Relaxed structures: amorphous C91Si9 at 3.102 g/cm³

A learned potential made each cell by melting and quenching, and DFT then relaxed it at 0 K.

A cell of the glass, at a fixed density (C91Si9), relaxed in r2SCAN+rVV10:
100
Lattice="8.9645 0 0 0 8.9645 0 0 0 8.9645" pbc="T T T"
C 4.594 0.32 0.192
C 3.909 5.662 0.161
C 7.489 5.881 0.344
C 2.613 2.304 0.385
C 7.993 3.564 0.425
C 1.702 1.251 0.564
C 0.582 7.303 0.556
C 4.871 3.131 0.729
Si 3.134 8.298 0.939
C 6.712 8.43 1.089
C 3.579 2.791 1.193
C 1.696 4.95 1.246
C 5.544 0.423 1.264
C 8.023 0.393 1.3
C 0.817 6.12 1.393
C 6.774 6.022 1.513
C 0.315 8.41 1.532
C 1.615 0.33 1.641
C 5.804 3.075 1.693
C 7.175 3.571 1.694
C 6.434 7.313 1.94
Si 3.4 5.54 1.996
C 6.848 4.941 2.31
Si 0.796 3.641 2.365
C 8.019 1.28 2.501
C 3.335 7.313 2.46
C 5.573 0.961 2.558
C 8.018 2.751 2.607
C 0.335 6.279 2.719
C 0.062 7.66 2.808
C 1.98 0.923 2.923
C 5.405 2.377 2.906
Si 3.587 2.789 3.085
C 1.789 2.35 3.205
C 6.123 7.613 3.267
C 5.801 0.035 3.605
C 0.368 5.027 3.677
C 6.707 5.212 3.742
C 3.093 7.802 3.734
C 8.339 0.768 3.759
C 8.721 8.403 3.921
C 2.48 0.13 3.964
C 7.62 3.032 4.054
C 6.479 6.661 4.139
C 6.063 2.934 4.17
C 5.557 4.416 4.302
Si 3.57 4.991 4.28
C 7.933 4.527 4.374
C 1.521 4.977 4.718
C 8.303 1.864 4.776
C 5.785 0.517 4.857
Si 1.135 2.274 4.886
C 3.326 6.853 4.86
C 3.989 2.498 5.109
C 5.496 1.993 5.238
Si 0.432 7.453 5.268
C 2.104 0.707 5.351
C 1.914 6.308 5.396
C 6.615 7.029 5.551
C 5.31 4.762 5.725
C 3.275 1.428 5.81
C 1.214 3.881 5.772
C 3.97 4.003 5.844
C 7.832 4.836 5.848
C 6.264 8.592 5.945
C 8.028 6.424 5.967
C 4.217 7.218 6.146
C 8.049 1.629 6.217
C 5.414 6.255 6.194
C 1.281 8.772 6.163
C 8.891 4.07 6.623
C 6.501 4.523 6.643
C 7.302 0.487 6.673
C 5.596 2.177 6.746
C 2.219 6.185 6.841
C 4.949 8.429 6.775
Si 2.591 3.745 7.011
C 8.424 2.649 7.133
C 3.321 6.861 7.221
Si 4.23 1.116 7.375
C 6.067 3.279 7.372
C 8.467 6.569 7.415
C 6.025 5.755 7.491
C 1.127 8.761 7.524
C 0.134 5.129 7.755
C 1.613 5.384 7.842
C 2.583 2.098 7.861
C 7.344 0.22 8.008
C 0.461 7.592 8.121
C 1.639 0.931 8.189
C 7.138 6.651 8.175
C 5.092 8.081 8.289
C 5.074 5.078 8.442
C 8.175 2.42 8.533
C 5.324 3.765 8.494
C 3.832 7.088 8.564
C 6.609 8.019 8.599
C 7.908 1.09 8.938
C 8.276 4.798 8.924
C 2.436 5.011 8.917

A cell of the glass, at a fixed density (C91Si9), relaxed in r2SCAN+rVV10:
100
Lattice="8.9645 0 0 0 8.9645 0 0 0 8.9645" pbc="T T T"
C 0.831 7.618 0.029
Si 1.586 2.257 0.248
C 4.646 3.684 0.225
C 2.339 5.019 0.243
C 6.522 6.624 0.162
C 2.198 7.427 0.231
C 7.667 8.889 0.331
C 6.287 4.061 0.394
C 4.723 0.998 0.564
C 0.132 8.604 0.687
C 6.404 8.114 0.765
C 3.447 0.18 0.884
Si 8.658 5.142 0.982
C 6.805 5.396 1.018
C 2.608 6.292 1.091
C 2.244 3.788 1.179
Si 6.902 2.502 1.428
C 4.049 6.525 1.428
C 2.278 0.922 1.487
C 3.732 3.591 1.505
C 0.798 0.522 1.578
C 5.233 1.608 1.884
C 4.158 7.952 1.915
C 5.628 8.198 2.197
C 4.067 2.461 2.392
C 4.699 5.61 2.365
C 6.184 5.631 2.453
C 0.429 6.082 2.47
C 1.926 6.266 2.517
C 1.592 3.932 2.636
C 0.186 4.553 2.635
C 2.834 1.612 2.727
Si 8.901 1.713 2.736
C 3.881 4.56 2.875
C 5.36 0.598 3.003
C 6.287 7.111 3.055
C 1.583 2.526 3.241
C 2.128 7.556 3.203
C 6.653 4.479 3.301
C 2.494 5.006 3.309
C 8.839 7.209 3.279
C 3.47 8.098 3.314
C 7.583 7.699 3.453
C 3.69 0.601 3.649
C 4.42 3.314 3.665
C 8.07 4.245 3.665
C 0.992 8.05 3.728
C 5.882 3.4 3.763
C 6.402 0.928 4.022
C 8.034 2.778 4.213
C 7.431 8.946 4.189
C 6.653 2.333 4.298
C 5.478 6.975 4.299
C 4.186 7.348 4.377
C 0.823 0.222 4.594
C 1.378 2.618 4.761
C 2.462 4.994 4.93
C 3.734 2.811 5.024
C 3.381 1.201 5.054
C 8.487 0.238 5.158
Si 8.494 5.278 5.231
C 1.792 1.198 5.267
C 0.003 2.911 5.321
C 2.396 3.499 5.3
C 6.04 6.222 5.367
C 5.188 5.219 5.805
C 1.256 5.537 5.842
C 3.709 5.491 5.835
C 3.661 7.179 5.781
C 7.318 6.36 5.967
C 5.613 4.02 6.331
C 4.364 3.213 6.388
C 2.358 7.653 6.397
C 3.824 0.624 6.467
C 8.17 0.57 6.454
C 8.675 3.687 6.483
C 1.373 6.773 6.64
C 4.659 8.283 6.609
C 1.636 1.145 6.811
C 2.203 3.62 6.811
C 0.963 4.41 7.022
C 3.462 4.383 6.978
C 2.555 8.952 7.145
Si 6.444 0.242 7.18
C 0.219 1.133 7.279
C 3.966 2.015 7.284
Si 6.975 3.569 7.42
C 2.416 2.29 7.503
Si 7.611 6.956 7.618
C 6.33 1.931 7.939
C 0.484 6.649 7.907
C 4.438 7.958 8.074
C 8.877 1.822 8.438
C 3.764 4.754 8.386
C 0.902 5.187 8.397
C 4.841 2.16 8.514
C 3.065 8.424 8.567
Si 4.779 6.298 8.67
C 5.445 8.794 8.81
C 7.511 1.409 8.959

A cell of the glass, at a fixed density (C91Si9), relaxed in r2SCAN+rVV10:
100
Lattice="8.9645 0 0 0 8.9645 0 0 0 8.9645" pbc="T T T"
C 5.979 3.702 0.102
C 8.689 2.715 0.242
C 6.666 6.208 0.164
C 3.17 8.46 0.228
C 6.726 0.048 0.537
C 0.736 1.548 0.461
C 4.574 8.048 0.486
C 2.706 3.004 0.677
C 0.352 7.975 0.722
C 1.744 5.51 0.848
C 6.534 4.929 0.981
C 0.055 5.622 1.09
C 7.001 7.379 1.09
C 4 2.335 1.17
C 4.068 5.156 1.16
C 0.274 0.366 1.267
C 1.832 2.116 1.442
C 5.329 3.089 1.387
C 8.449 7.067 1.507
C 8.031 3.096 1.634
C 2.766 8.769 1.648
C 2.956 5.638 1.731
C 6.776 0.845 1.829
C 7.979 4.625 1.787
C 4.78 7.734 1.802
C 1.354 8.387 1.816
C 3.103 1.324 1.939
C 5.291 4.657 1.879
C 6.454 2.343 2.073
C 8.276 0.814 2.29
C 6.1 7.449 2.342
C 8.698 2.265 2.702
C 3.622 7.93 2.674
C 1.21 2.447 2.848
C 3.061 6.304 3.017
C 8.516 7.414 2.985
C 6.422 8.809 3.012
C 1.009 7.691 3.173
C 8.328 4.966 3.315
C 3.213 1.312 3.416
C 1.76 3.848 3.364
C 0.899 5.026 3.41
C 5.421 5.041 3.38
C 7.935 8.756 3.378
C 6.237 6.423 3.546
C 6.459 2.451 3.625
C 1.671 6.35 3.559
C 1.74 1.296 3.794
C 7.839 6.326 3.813
C 3.871 0.012 3.86
C 3.056 3.911 3.906
C 3.922 5.291 3.928
C 7.991 2.497 3.959
C 5.419 0.13 4.151
C 6.198 3.904 4.202
C 1.16 8.861 4.156
C 7.764 3.965 4.315
C 3.438 2.518 4.474
C 8.709 0.081 4.681
C 5.856 1.479 4.706
Si 5.321 7.396 4.974
C 8.432 1.535 5.13
C 2.088 1.806 5.152
C 3.916 6.166 5.194
C 4.759 2.344 5.35
Si 1.188 5.517 5.266
C 8.462 6.447 5.33
Si 2.597 8.757 5.431
C 5.66 3.564 5.639
C 8.036 4.029 5.82
C 8.495 7.969 5.82
C 7.091 1.555 5.857
C 0.814 2.198 5.957
C 0.517 3.697 6.213
C 7.664 5.437 6.182
C 6.965 3.006 6.37
C 4.029 5.557 6.418
C 6.365 5.715 6.486
C 7.185 8.155 6.48
C 4.303 1.814 6.627
C 5.209 4.634 6.619
C 6.124 7.167 6.613
C 6.911 0.473 6.929
C 3.614 0.584 6.868
C 0.656 8.31 6.909
Si 1.16 1.016 7.586
C 4.276 2.631 7.717
C 3.679 6.051 7.727
Si 0.659 4.024 8.03
C 4.857 3.962 8.007
C 3.05 0.687 8.211
Si 7.103 2.561 8.226
Si 5.271 6.977 8.209
C 0.54 7.458 8.173
C 6.704 0.768 8.3
Si 8.39 5.928 8.268
Si 2.236 6.909 8.561
C 3.531 2.013 8.747
C 3.754 4.821 8.662
C 2.314 4.271 8.932

A cell of the glass, at a fixed density (C91Si9), relaxed in r2SCAN+rVV10:
100
Lattice="8.9645 0 0 0 8.9645 0 0 0 8.9645" pbc="T T T"
C 2.045 6.053 0.005
C 4.313 8.792 0.04
C 0.213 3.358 0.076
C 7.699 8.627 0.067
C 3.73 1.187 0.44
C 7.65 7.248 0.54
C 4.589 5.602 0.59
C 2.332 0.799 0.815
C 2.497 3.961 0.837
C 6.545 1.859 0.923
C 5.037 4.15 0.982
C 2.24 5.25 1.144
C 7.321 0.574 1.167
C 6.57 4.299 1.231
C 4.392 8.021 1.223
Si 0.173 1.027 1.31
C 8.751 2.947 1.419
C 4.627 6.671 1.39
C 7.227 2.999 1.699
Si 1.028 7.411 1.734
Si 4.893 1.537 1.868
C 8.223 6.904 1.899
C 2.882 3.238 1.985
C 1.709 0.211 2.059
C 4.343 3.337 2.172
C 2.107 6.005 2.387
C 6.627 5.119 2.532
C 4.475 8.768 2.534
C 0.535 3.129 2.626
C 7.879 5.861 2.753
Si 5.313 6.331 2.949
C 1.918 3.147 2.953
Si 7.107 8.94 2.952
C 7.122 2.919 3.273
C 5.489 8.045 3.465
Si 2.874 8.925 3.497
C 4.613 3.811 3.553
C 2.814 6.033 3.559
C 6.505 1.637 3.688
C 6.199 4.122 3.672
C 8.587 2.988 3.754
C 4.092 5.284 3.929
C 8.453 5.642 4.134
C 2.302 3.278 4.339
C 8.456 8.65 4.329
C 2.437 7.293 4.434
C 3.742 2.777 4.612
C 8.886 4.141 4.665
C 3.55 1.121 4.814
Si 0.576 7.033 4.768
Si 0.071 1.368 4.91
C 5.987 1.603 4.939
C 6.211 4.927 5.037
C 7.223 6.07 4.972
C 5.316 8.098 4.996
C 1.386 3.968 5.072
C 4.684 5.398 5.333
Si 7.101 7.953 5.326
C 4.978 0.552 5.378
C 4.556 6.878 5.836
C 3.074 7.181 5.784
C 5.91 2.67 6.034
C 4.371 2.948 5.991
C 8.179 3.867 6.037
C 2.827 1.137 6.108
C 6.702 4.021 6.131
C 1.41 1.132 6.299
C 8.497 2.41 6.433
C 7.6 6.674 6.407
C 1.413 4.003 6.528
C 4.093 4.305 6.45
C 0.099 6.458 6.622
C 4.92 0.7 6.897
C 0.957 2.513 6.9
C 2.401 6.959 6.927
C 3.843 1.814 6.97
C 0.125 4.775 6.994
C 7.656 1.397 7.172
C 2.692 4.377 7.209
C 6.23 1.766 7.28
C 5.079 6.976 7.316
C 6.359 4.792 7.431
C 6.535 6.346 7.387
C 0.776 0.144 7.495
C 1.086 7.507 7.481
C 4.939 4.515 7.642
C 8.231 0.288 7.762
C 2.835 5.816 7.782
C 4.779 8.451 7.758
C 4.338 5.808 8.142
C 1.26 2.543 8.34
C 3.73 2.364 8.39
C 8.586 4.377 8.401
C 2.59 3.335 8.459
C 6.074 2.357 8.58
C 4.94 3.332 8.648
C 7.125 6.305 8.736
C 1.27 1.073 8.809
C 7.218 4.833 8.832
C 1.234 7.101 8.92
